Relaxed structures: Cmc21 Si2N2O(110) on P42/nmc HfO2(100)

3 cells of Si2N2O(110) on 4 of HfO2(100), with [1-10] along [001]; the film is strained by −1.2% and −2.0% in the plane and +0.9% along its normal. The learned potential PET-MAD placed the film on the substrate, for up to three pairs of terminations. DFT then relaxed up to 6 Å on each side of the interface, with the rest of the substrate held and the rest of the film rigid, and the same atoms of each slab alone.

The interface (44 Hf, 48 N, 112 O and 48 Si atoms), relaxed in r2SCAN+rVV10:
252
Lattice="0 5.1523 0 -14.2569 0 0 0 0 50.4" pbc="T T F"
O -12.475 0.911 6.676
O -8.911 0.911 6.676
O -5.346 0.911 6.676
O -1.782 0.911 6.676
O -12.476 3.343 6.742
O -8.912 3.343 6.742
O -5.348 3.343 6.742
O -1.783 3.343 6.742
Hf -10.693 2.046 7.016
Hf -7.129 2.046 7.016
Hf -3.565 2.046 7.016
Hf -0.001 2.046 7.016
Hf -12.475 4.676 8.281
Hf -8.91 4.676 8.281
Hf -5.346 4.676 8.281
Hf -1.782 4.676 8.281
O -10.692 0.693 8.528
O -7.127 0.693 8.528
O -3.563 0.693 8.528
O 0.001 0.693 8.528
O -10.694 3.313 8.575
O -7.129 3.313 8.575
O -3.565 3.313 8.575
O -0.001 3.313 8.575
O -12.476 4.135 10.341
O -8.912 4.135 10.341
O -5.348 4.135 10.341
O -1.784 4.135 10.341
O -12.474 1.568 10.498
O -8.91 1.568 10.498
O -5.346 1.568 10.498
O -1.782 1.568 10.498
Hf -14.255 2.522 10.508
Hf -10.691 2.522 10.508
Hf -7.126 2.522 10.508
Hf -3.562 2.522 10.508
Hf -12.475 0 12.181
Hf -8.911 0 12.181
Hf -5.346 0 12.181
Hf -1.782 0 12.181
O -10.693 1.038 12.181
O -7.128 1.038 12.181
O -3.564 1.038 12.181
O 0 1.038 12.181
O -10.693 3.615 12.181
O -7.128 3.615 12.181
O -3.564 3.615 12.181
O 0 3.615 12.181
O -12.475 1.538 13.963
O -8.911 1.538 13.963
O -5.346 1.538 13.963
O -1.782 1.538 13.963
Hf -10.693 2.576 13.963
Hf -7.128 2.576 13.963
Hf -3.564 2.576 13.963
Hf 0 2.576 13.963
O -12.475 4.114 13.963
O -8.911 4.114 13.963
O -5.346 4.114 13.963
O -1.782 4.114 13.963
Hf -12.475 0 15.745
Hf -8.911 0 15.745
Hf -5.346 0 15.745
Hf -1.782 0 15.745
O -10.693 1.038 15.745
O -7.128 1.038 15.745
O -3.564 1.038 15.745
O 0 1.038 15.745
O -10.693 3.615 15.745
O -7.128 3.615 15.745
O -3.564 3.615 15.745
O 0 3.615 15.745
O -12.475 1.538 17.527
O -8.911 1.538 17.527
O -5.346 1.538 17.527
O -1.782 1.538 17.527
Hf -10.693 2.576 17.527
Hf -7.128 2.576 17.527
Hf -3.564 2.576 17.527
Hf 0 2.576 17.527
O -12.475 4.114 17.527
O -8.911 4.114 17.527
O -5.346 4.114 17.527
O -1.782 4.114 17.527
Hf -12.475 0 19.309
Hf -8.911 0 19.309
Hf -5.346 0 19.309
Hf -1.782 0 19.309
O -10.693 1.038 19.309
O -7.128 1.038 19.309
O -3.564 1.038 19.309
O 0 1.038 19.309
O -10.693 3.615 19.309
O -7.128 3.615 19.309
O -3.564 3.615 19.309
O 0 3.615 19.309
O -1.78 1.596 20.966
O -8.918 1.682 20.969
Hf -7.123 2.543 21.046
Hf -3.606 2.475 20.995
O -5.38 1.438 21.059
Hf -10.68 2.629 21.116
Hf -0.061 2.595 21.105
O -5.311 4.008 21.085
O -9.115 4.286 21.142
O -1.551 4.256 21.1
O -12.49 1.575 21.174
O -12.471 4.137 21.197
O -3.016 3.235 22.726
O -3.616 0.8 22.762
O -7.159 1.031 22.789
O -10.658 1.052 22.821
O -7.414 3.59 22.795
O -0.016 0.942 22.918
Hf -5.462 5.077 22.852
Hf -12.453 0.057 22.953
Hf -1.825 4.957 23.033
O -0.176 3.52 23.103
O -10.626 3.686 23.133
Hf -8.89 5.083 23.094
O -5.249 3.357 23.791
Hf -3.665 2.199 24.388
Hf -6.923 2.426 24.501
O -1.784 1.39 24.615
O -12.404 1.468 24.607
O -8.884 1.488 24.585
O -5.369 1.029 24.689
Hf -14.247 2.37 24.69
Hf -10.621 2.431 24.653
O -12.713 3.991 24.927
O -2.892 4.125 24.859
O -8.285 4.062 25.038
N -6.126 3.459 26.317
N -10.644 3.577 26.437
N -0.906 3.559 26.381
Si -2.508 4.054 26.425
Si -12.246 4.083 26.508
Si -7.622 4.191 26.56
O -7.777 0.589 26.984
O -2.95 0.283 27.098
O -12.597 0.395 27.068
N -3.506 2.829 27.214
N -12.949 2.948 27.603
N -8.294 3.123 27.745
Si -5.17 3.182 27.685
Si -0.341 3.191 27.924
Si -9.964 3.217 27.958
Si -2.741 1.522 28.104
Si -12.255 1.51 28.194
Si -7.52 1.657 28.194
N -10.597 1.711 28.47
N -5.854 1.812 28.485
N -1.093 1.75 28.471
O -5.245 4.366 28.819
O -10.3 4.313 29.111
O -0.651 4.306 29.065
Si -5.116 0.672 29.524
Si -9.888 0.648 29.606
Si -0.387 0.662 29.597
N -8.222 1.023 29.639
N -3.466 1.12 29.615
N -12.981 1.04 29.665
N -5.836 0.796 31.101
N -1.097 0.85 31.142
N -10.589 0.872 31.152
Si -12.254 1.229 31.203
Si -7.495 1.22 31.184
Si -2.759 1.235 31.178
O -12.529 2.735 31.711
O -7.777 2.735 31.711
O -3.025 2.735 31.711
N -12.972 0.147 32.315
N -8.22 0.147 32.315
N -3.467 0.147 32.315
Si -9.879 0.363 32.626
Si -5.127 0.363 32.626
Si -0.374 0.363 32.626
Si -12.253 3.844 32.859
Si -7.501 3.844 32.859
Si -2.749 3.844 32.859
N -10.594 4.06 33.171
N -5.842 4.06 33.171
N -1.09 4.06 33.171
O -10.154 1.473 33.772
O -5.402 1.473 33.772
O -0.649 1.473 33.772
Si -9.878 2.979 34.296
Si -5.126 2.979 34.296
Si -0.373 2.979 34.296
N -12.967 3.351 34.347
N -8.215 3.351 34.347
N -3.463 3.351 34.347
N -10.593 3.155 35.846
N -5.841 3.155 35.846
N -1.088 3.155 35.846
Si -12.254 3.528 35.898
Si -7.502 3.528 35.898
Si -2.75 3.528 35.898
O -12.529 5.036 36.421
O -7.777 5.036 36.421
O -3.025 5.036 36.421
N -12.972 2.448 37.024
N -8.22 2.448 37.024
N -3.467 2.448 37.024
Si -9.879 2.663 37.335
Si -5.127 2.663 37.335
Si -0.374 2.663 37.335
Si -12.253 0.993 37.568
Si -7.501 0.993 37.568
Si -2.749 0.993 37.568
N -10.594 1.208 37.88
N -5.842 1.208 37.88
N -1.09 1.208 37.88
O -10.154 3.773 38.481
O -5.402 3.773 38.481
O -0.649 3.773 38.481
Si -9.873 0.128 39.001
Si -5.121 0.128 39.001
Si -0.369 0.128 39.001
N -12.961 0.484 39.05
N -8.208 0.484 39.05
N -3.456 0.484 39.05
N -10.584 0.341 40.552
N -5.831 0.341 40.552
N -1.079 0.341 40.552
Si -12.254 0.717 40.597
Si -7.501 0.717 40.597
Si -2.749 0.717 40.597
O -12.524 2.253 41.039
O -7.772 2.253 41.039
O -3.019 2.253 41.039
N -12.961 4.798 41.749
N -8.209 4.798 41.749
N -3.457 4.798 41.749
Si -9.879 4.964 42.024
Si -5.126 4.964 42.024
Si -0.374 4.964 42.024
Si -12.281 3.294 42.299
Si -7.529 3.294 42.299
Si -2.776 3.294 42.299
N -10.594 3.493 42.513
N -5.842 3.493 42.513
N -1.09 3.493 42.513
O -10.291 0.882 43.212
O -5.538 0.882 43.212
O -0.786 0.882 43.212
Si -9.687 2.354 43.319
Si -4.934 2.354 43.319
Si -0.182 2.354 43.319
N -12.931 2.709 43.722
N -8.179 2.709 43.722
N -3.426 2.709 43.722

The strained slab of Cmc21 Si2N2O(110) alone (48 N, 24 O and 48 Si atoms), relaxed in r2SCAN+rVV10:
120
Lattice="0 5.1523 0 -14.2569 0 0 0 0 30.72" pbc="T T F"
N -10.55 3.791 6.727
N -5.797 3.791 6.727
N -1.045 3.791 6.727
Si -12.057 4.146 7.124
Si -7.305 4.146 7.124
Si -2.552 4.146 7.124
O -12.662 0.464 7.241
O -7.91 0.464 7.241
O -3.157 0.463 7.241
N -12.966 3.001 7.923
N -8.213 3.001 7.923
N -3.461 3.001 7.923
Si -9.9 3.206 8.148
Si -5.148 3.206 8.148
Si -0.395 3.206 8.148
Si -12.248 1.535 8.428
Si -7.496 1.535 8.428
Si -2.744 1.535 8.428
N -10.578 1.696 8.696
N -5.826 1.696 8.696
N -1.073 1.696 8.696
O -10.127 4.242 9.415
O -5.374 4.242 9.415
O -0.622 4.242 9.415
Si -9.87 0.629 9.854
Si -5.117 0.629 9.854
Si -0.365 0.629 9.854
N -12.951 1.013 9.902
N -8.198 1.013 9.902
N -3.446 1.013 9.902
N -10.577 0.863 11.402
N -5.824 0.863 11.402
N -1.072 0.863 11.402
Si -12.242 1.226 11.457
Si -7.489 1.226 11.456
Si -2.737 1.226 11.456
O -12.521 2.733 11.975
O -7.768 2.733 11.975
O -3.016 2.733 11.975
N -12.963 0.145 12.578
N -8.211 0.145 12.578
N -3.459 0.145 12.578
Si -9.871 0.361 12.889
Si -5.118 0.361 12.889
Si -0.366 0.361 12.889
Si -12.245 3.842 13.122
Si -7.492 3.842 13.122
Si -2.74 3.842 13.122
N -10.586 4.058 13.434
N -5.833 4.058 13.434
N -1.081 4.058 13.434
O -10.145 1.47 14.035
O -5.393 1.47 14.035
O -0.641 1.47 14.035
Si -9.869 2.977 14.56
Si -5.117 2.977 14.56
Si -0.365 2.977 14.56
N -12.959 3.349 14.61
N -8.207 3.349 14.61
N -3.454 3.349 14.61
N -10.584 3.152 16.109
N -5.832 3.152 16.109
N -1.08 3.152 16.109
Si -12.246 3.526 16.161
Si -7.494 3.526 16.161
Si -2.741 3.526 16.161
O -12.521 5.033 16.684
O -7.768 5.033 16.684
O -3.016 5.033 16.684
N -12.963 2.445 17.287
N -8.211 2.445 17.287
N -3.459 2.445 17.287
Si -9.871 2.661 17.598
Si -5.118 2.661 17.598
Si -0.366 2.661 17.598
Si -12.245 0.99 17.832
Si -7.492 0.99 17.832
Si -2.74 0.99 17.832
N -10.586 1.206 18.143
N -5.833 1.206 18.143
N -1.081 1.206 18.143
O -10.145 3.771 18.745
O -5.393 3.771 18.745
O -0.641 3.771 18.745
Si -9.865 0.126 19.265
Si -5.113 0.126 19.265
Si -0.36 0.126 19.265
N -12.952 0.481 19.313
N -8.2 0.481 19.313
N -3.448 0.481 19.313
N -10.575 0.339 20.815
N -5.823 0.339 20.815
N -1.07 0.339 20.815
Si -12.245 0.715 20.861
Si -7.493 0.715 20.861
Si -2.741 0.715 20.861
O -12.515 2.251 21.302
O -7.763 2.251 21.302
O -3.011 2.251 21.302
N -12.953 4.796 22.013
N -8.2 4.796 22.013
N -3.448 4.796 22.013
Si -9.87 4.962 22.287
Si -5.118 4.962 22.287
Si -0.366 4.962 22.287
Si -12.273 3.292 22.563
Si -7.52 3.292 22.563
Si -2.768 3.292 22.563
N -10.586 3.491 22.776
N -5.834 3.491 22.776
N -1.081 3.491 22.776
O -10.282 0.879 23.476
O -5.53 0.879 23.476
O -0.778 0.879 23.476
Si -9.678 2.351 23.582
Si -4.926 2.351 23.582
Si -0.173 2.351 23.582
N -12.923 2.707 23.985
N -8.17 2.707 23.985
N -3.418 2.707 23.985
